Relaxed structures: CuOs on amorphous Al2O3

The learned potential PET-MAD made the oxide and the electrode by melting and quenching. DFT then relaxed the atoms toward forces of 0.1 eV/Å.

A periodic stack of oxide and electrode (Al58Cu47O87Os47), relaxed in r2SCAN:
239
Lattice="10.5 0 0 0 10.5 0 0 0 28.5539" pbc="T T T"
O 4.749 10.28 0.069
O 9.122 2.458 0.193
O 1.081 6.805 0.285
Al 1.856 3.065 0.38
O 6.665 6.644 0.405
O 9.045 8.365 0.387
Al 4.982 1.405 0.511
O 3.647 2.585 0.488
O 9.339 5.835 0.473
Al 8.654 10.168 0.49
O 0.498 4.053 1.013
O 2.179 9.536 1.042
Al 5.356 5.665 1.095
Al 7.656 7.765 1.284
O 1.286 1.533 1.382
O 3.763 6.322 1.441
O 7.13 9.39 1.516
Al 0.295 5.693 1.65
O 8.73 0.654 2.002
O 5.981 1.509 1.961
Al 9.288 2.35 1.956
O 5.885 4.633 2.398
O 8.051 3.505 2.554
Al 7.028 0.179 2.724
Al 2.282 9.559 2.769
O 1.51 6.243 2.883
O 7.606 6.999 2.873
Al 6.465 2.789 3.098
Al 7.973 5.213 3.13
Al 1.223 1.337 3.159
O 9.71 5.527 3.212
Al 3.289 6.562 3.15
O 10.414 2.536 3.333
O 2.928 0.584 3.444
O 0.661 10.078 3.383
O 2.958 8.241 3.739
O 5.154 6.788 3.831
O 6.169 9.562 3.997
O 7.296 1.416 4.089
Al 5.286 4.99 4.088
Al 6.552 7.805 4.094
O 3.475 5.136 4.229
Al 0.425 6.174 4.304
O 5.265 3.204 4.364
O 7.123 4.932 4.714
Al 0.205 3.115 4.993
Al 0.357 9.442 5
O 1.493 1.916 5.064
O 0.4 7.712 5.088
Al 2.795 0.782 5.226
O 0.956 4.739 5.308
Al 2.93 8.278 5.542
Al 8.187 1.205 5.571
O 7.513 7.852 5.59
Al 5.57 10.108 5.626
O 9.422 10.274 5.651
O 4.444 0.999 5.819
O 9.098 2.774 5.754
Al 2.73 4.977 5.833
O 1.98 9.777 5.784
Al 4.943 2.734 6.042
Al 7.788 4.004 6.14
O 4.558 8.745 6.158
O 3.012 6.707 6.416
O 7.09 0.022 6.463
Al 8.285 9.191 6.523
O 3.618 3.712 6.589
O 6.58 2.852 6.725
O 8.572 5.294 6.976
Al 7.678 6.794 7.111
O 5.991 6.61 7.506
Al 4.47 7.487 7.575
O 8.709 8.1 7.785
Cu 10.112 4.998 8.279
Cu 1.962 6.59 8.566
Cu 6.426 2.06 8.656
Cu 1.904 4.028 8.757
Cu 1.962 9.52 8.941
Cu 10.191 7.652 9.16
Cu 4.539 0.282 9.581
Cu 2.304 1.572 9.602
Cu 6.11 7.033 9.586
Cu 8.379 5.851 9.796
Cu 0.012 2.933 9.915
Os 3.855 8.246 9.869
Cu 9.182 0.923 10.126
Cu 8.021 3.142 10.149
Cu 3.372 5.429 10.265
Cu 4.666 2.669 10.534
Os 0.458 5.385 10.559
Cu 0.232 9.578 10.659
Os 6.716 0.931 10.824
Cu 6.136 4.819 10.756
Os 1.765 7.546 10.886
Cu 2.268 3.466 11.101
Cu 8.298 9.386 11.119
Cu 2.671 10.244 11.155
Os 5.728 9.102 11.261
Cu 0.795 1.302 11.624
Cu 4.725 6.612 11.766
Os 7.259 7.144 11.814
Os 9.733 7.197 11.755
Os 8.511 4.755 12.003
Cu 4.498 0.984 12.397
Os 8.817 1.854 12.523
Os 6.526 2.898 12.472
Os 0.171 3.654 12.623
Cu 3.527 8.454 12.604
Os 4.258 4.238 12.69
Os 1.998 5.605 12.711
Cu 9.932 9.987 12.875
Os 6.971 0.052 13.234
Cu 2.517 2.443 13.22
Os 6.398 5.376 13.425
Os 1.053 8.053 13.424
Os 2.184 10.41 13.624
Os 5.879 8.105 13.794
Os 9.944 5.941 14.035
Os 8.487 8.186 13.953
Os 0.328 1.399 14.271
Os 4.085 6.361 14.343
Os 8.26 3.935 14.441
Cu 4.75 10.366 14.53
Cu 5.386 2.8 14.679
Os 7.888 1.536 15.085
Os 0.597 3.757 15.067
Os 3.095 8.495 15.105
Os 3.161 4.106 15.179
Os 1.653 6.243 15.283
Os 3.196 1.539 15.522
Os 9.436 10.041 15.538
Os 7.821 6.452 15.64
Os 6.851 9.565 15.745
Cu 10.207 7.685 15.87
Os 5.762 5.175 16.002
Os 1.418 10.371 16.258
Os 5.761 1.223 16.68
Os 10.286 1.974 16.718
Os 9.464 4.651 16.724
Cu 5.522 7.646 16.689
Os 7.234 3.35 16.951
Os 3.533 5.934 16.973
Os 3.915 9.896 16.99
Os 4.435 3.24 17.236
Os 1.912 8.048 17.315
Os 1.494 4.283 17.417
Os 8.154 8.237 17.439
Os 8.219 0.705 17.533
Os 2.143 1.846 17.77
Cu 0.016 6.508 18.015
Os 10.316 9.3 17.991
Cu 7.662 5.79 18.203
Cu 6.154 9.803 18.345
Cu 4.025 7.827 18.695
Cu 8.865 3.128 18.838
Cu 5.221 5.262 18.831
Cu 4.289 1.182 18.942
Cu 2.186 10.086 18.969
Cu 10.348 1 19.17
Cu 2.285 6.017 19.15
Cu 3.151 3.616 19.328
Cu 6.414 7.65 19.318
Cu 6.737 1.627 19.373
Cu 9.043 7.521 19.576
Cu 0.583 3.349 19.689
Cu 8.317 9.934 19.731
Cu 4.65 9.509 20.138
O 5.129 5.035 20.951
O 2.339 6.164 21.077
O 6.214 1.793 21.312
O 9.911 7.383 21.272
O 7.871 4.063 21.719
Al 6.697 5.369 21.673
O 7.046 7.1 21.829
O 8.099 9.612 21.847
Al 3.729 5.506 21.906
Al 0.9 6.738 21.881
Al 9.676 3.859 21.976
Al 6.98 0.404 22.109
Al 8.617 7.989 22.253
O 0.32 5.19 22.601
Al 5.697 8.107 22.635
Al 6.551 2.942 22.661
O 4.261 7.001 22.836
O 5.537 9.928 22.843
O 3.054 4.41 23.234
O 1.495 7.739 23.234
O 7.588 1.566 23.361
O 6.184 4.722 23.386
O 9.71 3.232 23.628
O 5.088 2.254 23.82
O 9.186 7.617 23.907
Al 4.751 0.454 24.048
Al 1.292 4.661 23.996
Al 2.981 7.108 24.187
O 6.502 7.687 24.192
Al 3.377 2.919 24.369
O 3.067 0.818 24.45
Al 8.722 2.184 24.564
Al 5.967 6.002 24.587
Al 0.314 7.584 24.743
O 1.68 3.179 24.884
O 1.548 6.162 24.994
O 3.44 8.651 25.088
O 4.383 6.302 25.326
Al 8.046 7.689 25.331
O 0.657 9.347 25.28
Al 2.314 10.006 25.414
O 5.615 0.441 25.608
O 9.939 1.353 25.589
Al 5.722 2.217 25.804
O 7.474 2.515 25.823
O 8.227 9.472 25.785
O 4.241 3.218 25.93
O 7.197 6.093 25.913
Al 0.556 2.702 26.157
Al 9.829 10.172 26.183
O 9.73 7.355 26.331
Al 4.528 7.782 26.261
Al 6.706 9.982 26.645
O 10.206 4.083 26.676
O 6.015 8.421 26.796
O 2.382 10.198 27.165
O 1.411 2.051 27.529
Al 6.847 5.558 27.532
Al 4.149 3.656 27.65
O 5.762 2.337 27.706
Al 7.632 2.373 27.684
O 3.498 7.662 27.702
O 7.571 0.495 27.831
O 7.734 4.164 27.904
O 10.186 10.336 27.941
O 2.633 4.575 28.028
O 5.193 5.026 27.994
Al 10.027 7.188 28.05
Al 9.526 4.176 28.256
Al 3.38 9.328 28.337
Al 1.276 0.462 28.446
Al 2.708 6.269 28.491

A periodic stack of oxide and electrode (Al58Cu47O87Os47), relaxed in r2SCAN:
239
Lattice="10.5 0 0 0 10.5 0 0 0 27.9783" pbc="T T T"
O 9.895 0.486 0.037
O 7.117 2.031 0.298
O 2.282 1.185 0.368
O 6.791 7.073 0.583
Al 8.239 0.752 0.832
O 2.156 9.199 0.896
Al 2.089 7.373 0.964
Al 0.289 9.428 1.019
O 5.048 3.114 1.103
O 4.022 7.377 1.121
O 0.132 2.702 1.195
Al 6.834 3.709 1.166
Al 1.322 4.189 1.361
O 0.361 7.753 1.746
Al 2.383 0.224 1.828
O 2.101 5.831 1.862
O 10.256 4.88 2.07
O 6.384 5.104 2.293
Al 7.096 6.694 2.339
O 8.537 0.266 2.433
Al 9.572 3.308 2.443
O 0.75 0 2.499
Al 4.034 2.788 2.523
O 7.833 3.255 2.551
O 2.494 3.573 2.565
Al 10.403 6.452 2.82
O 3.633 1.022 2.897
Al 4.316 7.507 2.865
O 6.037 7.863 3.124
O 8.651 6.772 3.19
Al 9.877 0.562 3.473
Al 2.449 5.103 3.607
O 3.604 8.905 3.732
O 9.93 2.311 3.845
O 4.919 3.391 3.941
Al 6.659 4.025 3.873
O 3.932 6.117 3.947
O 1.045 6.097 4.155
Al 4.18 0.169 4.374
O 5.945 10.344 4.622
Al 6.288 8.626 4.723
O 9.141 4.74 4.947
O 6.685 5.608 4.862
Al 8.399 6.337 5.005
O 7.311 2.736 5.068
O 2.34 3.956 5.064
O 9.734 10.326 5.053
Al 9.073 3.072 5.234
Al 5.041 5.986 5.438
O 7.772 8.13 5.401
Al 3.314 8.442 5.505
Al 6.536 1.257 5.67
Al 3.913 3.264 5.662
O 5.008 7.788 5.685
O 4.749 1.624 5.804
O 9.875 7.139 5.819
O 3.174 10.181 5.791
Al 0.893 6.276 5.926
Al 9.344 8.796 5.888
O 2.25 7.347 6.266
O 10.236 2.38 6.427
Al 1.282 3.392 6.474
O 4.59 4.666 6.466
O 7.819 0.714 6.718
Al 9.614 0.721 6.829
O 2.646 2.351 6.9
O 0.855 4.967 7.094
Al 3.553 0.796 7.166
O 10.104 9.534 7.299
Cu 3.194 7.215 8.1
Cu 5.373 8.907 8.062
Cu 7.038 6.043 8.433
Cu 1.09 8.633 8.505
Cu 7.143 0.191 8.598
Cu 4.692 4.702 8.557
Cu 0.625 5.582 9.028
Cu 4.927 1.124 9.081
Cu 9.316 9.833 9.058
Cu 2.753 2.185 9.236
Cu 3.313 9.551 9.241
Cu 8.56 4.065 9.631
Cu 7.415 8.226 9.628
Cu 9.626 1.651 9.73
Os 5.042 7.032 9.71
Cu 6.897 2.382 9.825
Cu 8.967 6.422 9.8
Cu 1.231 0.289 9.91
Cu 2.368 4.419 10.238
Cu 5.656 9.711 10.294
Os 2.243 7.345 10.425
Os 6.348 5.012 10.578
Os 4.599 3.16 10.717
Os 10.454 8.607 10.804
Cu 0.064 3.755 10.854
Cu 3.69 0.611 11.111
Os 8.02 10.344 11.111
Cu 1.826 2.12 11.469
Os 0.227 6.163 11.613
Os 4.042 5.586 11.711
Os 4.299 8.189 11.749
Os 8.453 2.328 11.867
Os 6.089 1.358 12.05
Os 8.494 7.515 12.121
Os 2.029 9.431 12.135
Os 10.303 0.414 12.223
Os 8.361 4.957 12.181
Os 6.436 9.211 12.676
Os 2.055 4.323 12.875
Os 6.148 6.621 12.942
Cu 3.818 2.308 12.969
Os 5.873 3.958 12.981
Os 2.244 6.981 13.092
Os 0.059 2.831 13.26
Os 10.477 8.435 13.292
Cu 4.141 10.368 13.36
Os 8.159 0.552 13.934
Os 1.817 1.091 13.931
Cu 0.099 5.356 14.103
Os 8.213 3.392 14.244
Os 4.093 5.527 14.296
Cu 4.331 8.088 14.282
Os 8.033 8.345 14.492
Os 6.042 1.903 14.613
Cu 8.275 5.87 14.681
Os 2.088 9.206 14.811
Cu 3.862 3.192 15.104
Os 6.008 9.925 15.109
Os 10.071 9.876 15.338
Cu 1.546 3.524 15.425
Os 9.938 1.885 15.512
Os 6.305 4.443 15.614
Os 6.085 6.912 15.552
Cu 10.252 7.219 15.589
Os 3.882 0.773 15.715
Cu 2.126 6.539 15.709
Os 1.535 0.669 16.503
Os 7.79 0.725 16.495
Os 9.995 4.713 16.558
Cu 3.991 8.75 16.616
Os 8.101 3.175 16.872
Os 3.942 4.972 16.874
Cu 5.435 2.537 17.064
Cu 7.95 6.043 17.24
Os 6.682 8.674 17.273
Os 1.285 8.764 17.289
Os 9.068 8.61 17.378
Cu 3.004 2.567 17.519
Cu 5.449 0.294 17.79
Cu 0.423 2.556 17.777
Os 1.639 4.734 17.794
Cu 9.984 0.318 17.967
Os 5.336 6.727 17.987
Os 10.428 6.7 18.103
Os 2.835 6.912 18.181
Cu 6.265 4.442 18.302
Cu 3.074 10.469 18.287
Cu 7.683 10.394 18.931
Cu 4.628 8.846 19.044
Cu 7.727 7.324 19.232
Cu 10.027 4.339 19.309
Cu 3.966 4.884 19.476
Cu 1.994 8.564 19.724
Cu 1.403 5.958 20.018
Al 3.406 0.168 20.711
O 7.606 0.488 20.999
O 4.71 1.455 20.968
O 7.821 8.019 21.076
O 10 3.018 21.159
O 2.273 1.685 21.337
O 4.559 4.154 21.285
O 2.259 9.473 21.404
O 10.013 0.256 21.493
Al 8.953 1.667 21.53
Al 8.688 9.44 21.632
Al 5.946 0.49 21.702
O 4.873 9.577 21.652
Al 3.716 2.681 21.75
Al 1.046 2.795 21.979
Al 7.354 6.721 22.086
Al 0.76 9.718 22.142
O 5.535 6.795 22.161
O 2.195 4.06 22.442
O 7.234 4.887 22.371
Al 5.433 5.061 22.416
O 10.116 8.404 22.39
Al 4.659 8.231 22.717
O 8.392 2.17 23.181
O 6.145 1.058 23.337
O 8.21 9.714 23.343
O 3.967 2.536 23.588
Al 8.169 3.91 23.557
O 0.656 2.351 23.749
O 7.992 7.043 23.686
Al 3.187 4.091 23.882
O 3.238 8.161 23.852
O 1.091 10.079 23.86
Al 9.275 8.284 23.983
O 4.748 4.981 24.093
Al 7.74 0.697 24.227
O 5.615 8.559 24.209
O 9.587 4.552 24.402
Al 5.085 1.576 24.685
Al 1.744 8.652 24.656
Al 0.43 0.925 24.762
Al 0.508 3.689 24.904
O 0.291 7.696 24.924
Al 6.929 7.697 24.946
O 7.279 3.99 25.12
O 2.08 4.528 25.195
Al 4.189 9.01 25.24
O 4.013 0.297 25.263
O 9.311 0.472 25.313
O 6.589 0.701 25.664
Al 5.633 4.674 25.677
O 8.309 8.516 25.666
O 6.525 6.347 26.04
O 1.461 1.231 26.125
O 5.062 2.944 26.096
Al 8.771 4.229 26.187
O 2.576 9.097 26.15
O 10.167 3.128 26.408
Al 0.112 7.169 26.612
O 9.328 5.965 26.748
O 5.235 8.561 26.704
Al 9.052 9.828 26.717
Al 2.912 0.332 26.809
Al 2.599 5.114 26.841
O 4.337 5.583 26.883
Al 6.073 10.125 26.978
O 1.671 6.606 27.282
Al 7.717 6.235 27.364
O 10.217 8.657 27.43
Al 0.757 2.06 27.636
O 4.715 0.527 27.696
Al 5.412 2.132 27.652
O 1.908 3.817 27.736
O 7.568 4.502 27.692
Al 5.102 7.065 27.708
O 7.59 9.923 27.81

A periodic stack of oxide and electrode (Al58Cu47O87Os47), relaxed in r2SCAN:
239
Lattice="10.5 0 0 0 10.5 0 0 0 28.3331" pbc="T T T"
O 8.853 8.575 0.256
O 6.653 0.182 0.441
O 1.126 0.921 0.423
O 6.264 7.581 0.562
O 8.784 2.086 0.67
Al 6.953 5.999 0.678
Al 9.928 7.287 0.872
Al 7.171 9.02 0.887
Al 10.316 1.619 1.348
Al 3.876 6.137 1.298
Al 2.66 1.469 1.363
O 5.444 5.13 1.367
Al 2.446 8.814 1.579
O 8.489 6.42 1.669
O 0.933 7.781 1.822
Al 7.599 1.065 1.866
O 3.576 2.876 1.985
O 6.476 2.338 2.266
Al 5.245 3.519 2.327
O 2.587 5.311 2.317
O 3.715 7.716 2.28
O 2.745 10.425 2.343
O 1.094 2.248 2.541
O 7.399 9.743 2.548
O 9.388 0.917 2.719
Al 1.496 6.507 3.037
Al 2.778 3.672 3.401
O 10.45 5.769 3.395
Al 8.709 6.125 3.352
O 4.54 4.264 3.826
Al 0.123 1.408 3.862
O 8.323 4.535 4.034
Al 2.78 0.29 4.088
Al 4.084 7.862 4.124
Al 7.345 9.056 4.17
O 8.542 7.617 4.287
O 5.931 7.991 4.334
O 3.146 1.983 4.401
O 2.187 7.422 4.367
Al 10.277 4.452 4.604
O 1.081 0.13 4.672
O 1.628 4.345 4.695
O 3.841 9.564 4.743
O 10.164 2.677 4.935
Al 4.795 4.921 5.425
O 5.884 2.434 5.536
O 4.301 6.631 5.507
O 7.436 10.264 5.514
Al 4.2 2.222 5.828
Al 7.856 4.381 5.776
O 6.414 5.384 6.008
O 9.399 5.436 6.01
Al 9.079 7.223 5.996
Al 5.958 7.269 6.05
Al 1.742 7.435 6.095
O 0.056 8.157 6.114
Al 7.068 1.413 6.271
Al 0.692 9.844 6.295
O 3.724 3.864 6.382
Al 2.012 4.326 6.47
O 8.265 2.805 6.598
Al 3.911 9.664 6.582
Al 10.011 2.318 6.715
O 7.581 7.775 6.711
O 2.26 9.022 6.742
O 3.74 0.87 6.819
O 10.139 0.579 6.918
O 1.849 5.973 6.971
O 5.333 8.733 6.996
O 0.852 3.285 7.249
Al 7.006 9.45 7.419
O 6.606 0.671 7.776
Cu 9.462 10.204 8.639
Cu 3.18 1.291 8.652
Cu 5.714 4.832 9.02
Cu 1.919 5.83 8.952
Cu 1.382 3.164 9.225
Cu 5.793 2.018 9.275
Cu 7.85 3.65 9.466
Cu 0.241 7.768 9.456
Cu 8.155 8.314 9.48
Cu 3.792 3.486 9.824
Cu 10.106 4.901 9.879
Cu 2.709 7.963 10.008
Cu 5.357 7.878 10.135
Os 1.073 10.311 10.077
Cu 6.481 10.167 10.234
Cu 3.799 10.058 10.317
Cu 9.941 2.228 10.547
Cu 3.995 5.867 10.52
Os 7.244 6.026 10.6
Os 2.418 1.683 10.929
Os 9.04 10.255 11.065
Cu 1.489 5.897 11.218
Os 7.35 1.897 11.319
Os 5.827 3.917 11.408
Os 9.494 6.888 11.464
Os 4.95 1.223 11.818
Os 8.626 4.279 11.845
Os 1.025 8.597 11.816
Os 7.399 8.317 11.859
Cu 0.744 3.551 12.249
Cu 3.195 4.207 12.176
Os 5.113 9.22 12.341
Os 0.601 0.606 12.539
Os 5.663 6.407 12.529
Os 3.156 7.267 12.624
Os 9.101 1.962 13.079
Os 7.28 0.132 13.196
Os 9.469 8.852 13.301
Os 2.741 1.789 13.37
Os 2.718 9.648 13.491
Cu 4.845 3.022 13.64
Os 0.488 6.277 13.555
Os 8.299 6.473 13.734
Os 6.845 4.423 13.868
Os 9.483 4.207 14.278
Cu 3.94 5.45 14.252
Os 4.924 0.416 14.358
Cu 1.879 4.181 14.392
Os 4.549 8.188 14.639
Cu 7.29 8.535 14.78
Os 0.642 1.967 14.863
Os 0.759 9.874 15.022
Cu 7.107 2.135 15.09
Os 2.066 7.565 15.097
Cu 9.047 0.506 15.188
Os 6.072 6.383 15.331
Os 9.826 7.815 15.611
Os 3.328 2.292 15.822
Os 5.379 3.845 15.91
Cu 7.022 10.452 16.026
Os 0.411 5.475 16.103
Os 3.224 9.985 16.123
Os 8.296 5.325 16.259
Cu 3.019 5.225 16.506
Os 9.511 3.07 16.558
Cu 5.558 8.9 16.786
Os 0.348 0.713 17.105
Os 5.246 1.333 17.102
Os 1.433 3.213 17.169
Cu 7.435 7.606 17.208
Os 1.174 8.71 17.309
Os 3.525 7.602 17.387
Cu 7.15 3.408 17.641
Cu 8.235 1.265 17.677
Os 5.5 5.578 17.706
Os 9.17 9.463 17.845
Cu 9.57 6.867 17.97
Cu 2.697 1.161 18.138
Os 4.074 3.487 18.178
Cu 9.981 4.564 18.48
Os 1.516 6.346 18.491
Cu 4.328 9.887 18.563
Cu 6.792 9.994 18.584
Cu 7.689 5.63 18.875
Cu 0.136 2.276 19.112
Cu 5.56 7.774 19.067
Os 3.689 5.833 19.415
Cu 1.842 4.037 19.501
Cu 2.616 8.551 19.524
Cu 5.023 1.511 19.561
Cu 8.021 7.984 19.642
Cu 0.146 8.21 19.607
Cu 5.972 4 19.723
Al 8.951 10.28 20.312
Cu 0.083 5.895 20.39
O 9.65 1.424 20.527
O 2.581 9.348 21.349
O 4.849 1.103 21.537
O 7.25 3.377 21.513
O 3.521 6.376 21.547
O 10.238 9.472 21.458
O 7.619 0.431 21.591
Al 8.412 2.049 21.564
O 1.666 1.649 21.929
O 8.102 7.972 21.866
O 5.402 8.637 21.854
Al 1.235 10.312 21.934
Al 9.835 7.738 22.04
Al 3.666 8.124 21.969
O 9.638 5.834 22.114
Al 5.993 10.382 22.132
Al 3.447 1.872 22.215
O 3.867 3.619 22.187
Al 5.681 3.865 22.231
Al 6.579 7.34 22.321
O 6.527 5.523 22.386
Al 8.273 4.703 22.497
O 9.414 3.163 22.584
Al 3.017 5.114 22.683
Al 0.656 2.953 22.781
O 1.329 4.635 23.018
O 0.378 7.481 23.596
O 3.366 7.957 23.716
O 1.249 10.057 23.672
Al 10.461 5.729 23.834
O 5.882 0.055 23.9
O 3.45 1.345 23.924
O 5.818 3.102 23.9
O 6.347 7.554 24.109
O 8.547 5.341 24.209
O 3.97 5.403 24.194
O 0.836 2.369 24.427
Al 1.743 8.45 24.503
Al 1.948 0.804 24.742
Al 5.059 1.542 24.721
Al 4.66 7.016 24.726
Al 5.094 4.271 25.066
Al 7.42 6.431 25.091
Al 5.958 9.538 25.434
O 0.361 5.177 25.544
O 5.953 5.647 25.688
O 2.402 9.715 25.781
O 4.285 2.957 25.851
Al 0.642 3.31 25.947
O 2.064 7.222 25.905
O 4.738 8.248 26.031
O 7.494 9.325 26.121
O 5.241 0.503 26.194
O 8.7 6.954 26.224
O 1.756 1.54 26.425
O 10.435 9.578 26.682
O 9.583 3.495 26.79
Al 9.44 5.392 26.843
Al 8.941 8.73 26.764
Al 3.176 8.248 26.883
Al 3.08 2.595 27.02
O 1.998 4.022 27.045
Al 1.717 5.861 27.031
Al 1.379 10.354 27.248
O 6.565 2.613 27.375
Al 5.631 1.22 27.751
Al 8.115 3.168 27.77
O 7.945 4.972 27.926
O 0.142 6.171 27.985
O 3.145 6.544 28.048
O 3.836 1.556 28.245
O 2.513 9.216 28.222

A periodic stack of oxide and electrode (Al58Cu47O87Os47), relaxed in r2SCAN:
239
Lattice="10.5 0 0 0 10.5 0 0 0 27.8966" pbc="T T T"
O 8.671 0.128 0.178
O 8.453 2.762 0.313
Al 5.326 4.89 0.466
Al 8.08 6.797 0.599
O 5.744 3.119 0.664
O 6.309 6.295 0.711
O 3.599 5.017 0.962
O 4.188 8.237 1.005
O 4.994 0.49 1.081
Al 2.575 7.348 1.25
Al 3.372 9.915 1.25
Al 1.152 1.843 1.34
O 1.111 6.133 1.317
Al 7.324 2.903 1.601
O 7.475 8.332 1.552
Al 8.92 0.359 1.863
O 2.558 0.883 1.925
O 1.953 3.259 1.879
Al 5.761 7.806 1.863
O 1.932 8.874 2.01
O 8.774 6.383 2.275
O 7.404 1.214 2.417
O 10.255 1.477 2.37
Al 2.537 4.862 2.49
O 9.681 9.429 2.516
Al 5.782 0.508 2.693
O 7.156 4.171 2.725
Al 10.454 6.001 2.697
O 3.126 6.576 2.864
Al 8.622 8.09 2.94
O 5.579 9.311 2.996
Al 3.11 2.22 3.09
O 5.977 6.911 3.446
O 3.652 3.893 3.544
Al 0.83 8.889 3.484
O 4.703 1.5 3.696
O 0.984 4.949 3.66
Al 6.948 5.473 3.837
O 10.253 7.419 3.818
Al 0.226 1.308 4.05
O 1.884 1.82 4.343
Al 3.442 7.189 4.488
O 7.959 8.238 4.621
Al 6.19 8.675 4.554
O 0.319 10.17 4.652
O 1.993 8.16 4.767
O 6.438 0.039 5.123
O 9.383 1.861 5.057
Al 4.258 4.321 5.133
O 8.255 5.617 5.142
O 5.935 4.747 5.186
Al 1.381 4.978 5.396
Al 9.325 7.089 5.447
O 4.645 8.232 5.391
Al 5.107 1.388 5.489
O 3.095 5.652 5.452
Al 7.814 1.063 5.712
O 6.674 2.375 6.026
O 3.651 0.422 6.125
Al 2.355 1.822 6.097
O 3.931 2.835 6.06
O 0.404 6.209 6.13
O 1.251 3.442 6.231
Al 7.385 4.236 6.201
Al 1.27 7.751 6.37
Al 10.246 10.189 6.376
O 10.137 8.448 6.503
Al 10.235 2.582 6.577
Al 3.974 9.254 6.758
O 0.799 1.09 6.863
O 8.92 3.615 6.924
O 8.706 0.279 6.982
O 2.481 8.488 7.351
Cu 6.438 2.287 8.247
Cu 4.046 3.14 8.17
Cu 5.842 4.786 8.235
Cu 7.369 6.765 8.494
Cu 4.554 0.674 8.595
Cu 8.235 4.353 8.558
Cu 5.752 9.057 8.556
Cu 7.87 0.097 8.811
Cu 3.222 8.851 9.216
Cu 1.316 0.089 9.674
Os 5.269 6.868 9.803
Cu 0.938 7.397 9.859
Cu 10.466 2.073 10.145
Cu 2.448 2.664 10.081
Os 4.059 4.822 10.128
Cu 9.16 6.657 10.18
Cu 7.885 2.508 10.322
Cu 1.54 5.007 10.266
Os 5.302 2.746 10.442
Cu 9.659 4.31 10.515
Os 6.984 5.055 10.523
Os 6.172 0.284 10.608
Os 7.283 8.382 10.553
Cu 2.985 6.964 10.814
Os 3.506 0.545 10.881
Os 4.716 8.773 11.286
Os 10.114 8.902 11.251
Os 8.717 0.319 11.409
Os 2.078 9.095 11.678
Cu 0.855 0.761 11.984
Os 1.206 3.408 12.26
Os 0.197 5.944 12.311
Cu 2.953 5.314 12.43
Os 6.101 6.871 12.402
Os 9.413 2.556 12.495
Os 5.451 4.436 12.476
Os 3.769 2.467 12.637
Os 8.326 4.892 12.621
Os 6.482 1.876 12.663
Os 8.56 7.54 12.683
Os 6.928 9.689 12.877
Os 4.545 0.088 13.242
Os 3.345 7.964 13.558
Os 0.453 8.309 13.716
Os 8.865 0.587 14.099
Cu 2.103 10.162 14.088
Cu 0.846 1.628 14.322
Os 2.553 3.73 14.404
Os 4.358 5.845 14.509
Os 1.573 6.111 14.512
Os 7.948 2.954 14.568
Os 10.435 3.959 14.641
Cu 6.889 5.434 14.582
Os 5.361 3.197 14.73
Os 9.447 6.289 14.755
Os 5.964 7.975 14.752
Os 8.471 8.696 14.933
Os 6.293 0.712 15.046
Os 3.587 1.43 15.225
Os 4.151 9.459 15.562
Os 0.071 10.016 15.793
Os 2.035 8.153 15.976
Os 9.588 1.936 16.289
Os 1.531 2.804 16.547
Os 8.547 4.554 16.52
Os 3.05 5.246 16.544
Os 7.536 6.9 16.584
Cu 5.758 5.006 16.689
Os 0.509 5.646 16.794
Cu 6.584 9.38 16.828
Cu 6.791 2.449 16.927
Cu 2.236 0.336 16.999
Cu 4.699 7.235 16.985
Os 9.874 7.843 16.984
Os 4.146 3.122 17.109
Cu 4.893 0.605 17.39
Cu 8.849 10.362 17.61
Cu 3.404 9.045 18.08
Cu 10.208 3.662 18.191
Cu 0.943 9.225 18.242
Cu 2.21 6.911 18.279
Cu 0.366 1.201 18.481
Cu 7.055 4.205 18.631
Cu 2.029 4.266 18.646
Cu 8.943 5.965 18.648
Cu 8.428 2.107 18.666
Cu 7.993 8.369 18.659
Cu 2.818 1.893 18.817
Cu 4.386 5.114 18.756
Cu 6.393 6.494 18.776
Cu 6.794 0.306 18.868
Cu 5.572 8.699 18.949
Cu 5.365 2.432 19.134
Cu 4.415 0.194 19.65
O 9.886 5.9 20.355
O 0.592 0.552 20.708
O 8.356 1.746 21.246
Al 0.178 7.203 21.201
O 3.419 0.098 21.347
O 1.704 8.159 21.29
Al 1.748 9.942 21.345
Al 9.526 4.633 21.474
Al 10.027 1.569 21.612
O 0.185 3.285 21.669
O 7.819 4.367 21.713
Al 4.087 1.704 21.782
O 5.477 2.871 21.78
O 9.529 8.197 21.994
Al 7.212 2.748 22.054
O 1.293 5.863 22.143
O 6.749 7.21 22.138
O 3.094 3.161 22.215
Al 1.621 4.066 22.393
O 3.888 5.776 22.645
Al 2.61 7.108 22.564
O 4.058 8.218 22.732
Al 4.616 4.147 22.799
Al 8.006 8.373 22.792
Al 7.694 5.814 22.966
O 9.471 5.478 23.087
Al 5.257 6.918 23.139
O 1.881 10.15 23.148
Al 3.666 9.833 23.324
O 7.49 9.892 23.34
O 4.534 0.892 23.416
O 9.956 1.011 23.376
O 6.133 5.092 23.436
O 7.134 2.098 23.802
Al 8.282 0.728 24.013
Al 0.435 5.948 24.04
O 1.264 4.31 24.096
O 1.69 7.298 24.214
O 7.988 7.253 24.22
Al 0.845 0.417 24.305
Al 5.482 1.876 24.529
O 4.766 3.474 24.501
O 5.394 6.83 24.987
O 3.621 9.245 25.065
O 1.541 1.814 25.198
Al 5.612 4.998 25.239
Al 0.835 3.429 25.531
Al 2.068 8.372 25.646
O 8.587 0.489 25.748
O 10.28 5.836 25.673
Al 7.013 7.316 25.684
O 1.098 9.896 25.74
O 9.624 3.176 25.948
O 7.262 5.288 25.977
O 5.32 1.097 26.152
O 6.298 9.095 26.308
Al 4.713 9.849 26.297
Al 8.918 4.803 26.359
Al 1.97 0.853 26.682
O 4.649 4.709 26.713
Al 7.957 9.609 26.848
O 1.506 4.421 26.888
O 8.25 7.831 26.957
Al 9.237 1.67 27.089
O 1.871 7.371 27.16
Al 0.617 6.006 27.347
O 3.213 10.202 27.346
O 3.205 2.311 27.353
Al 3.111 4.079 27.41
O 0.561 1.434 27.642
Al 4.847 1.779 27.772
O 9.358 5.608 27.88
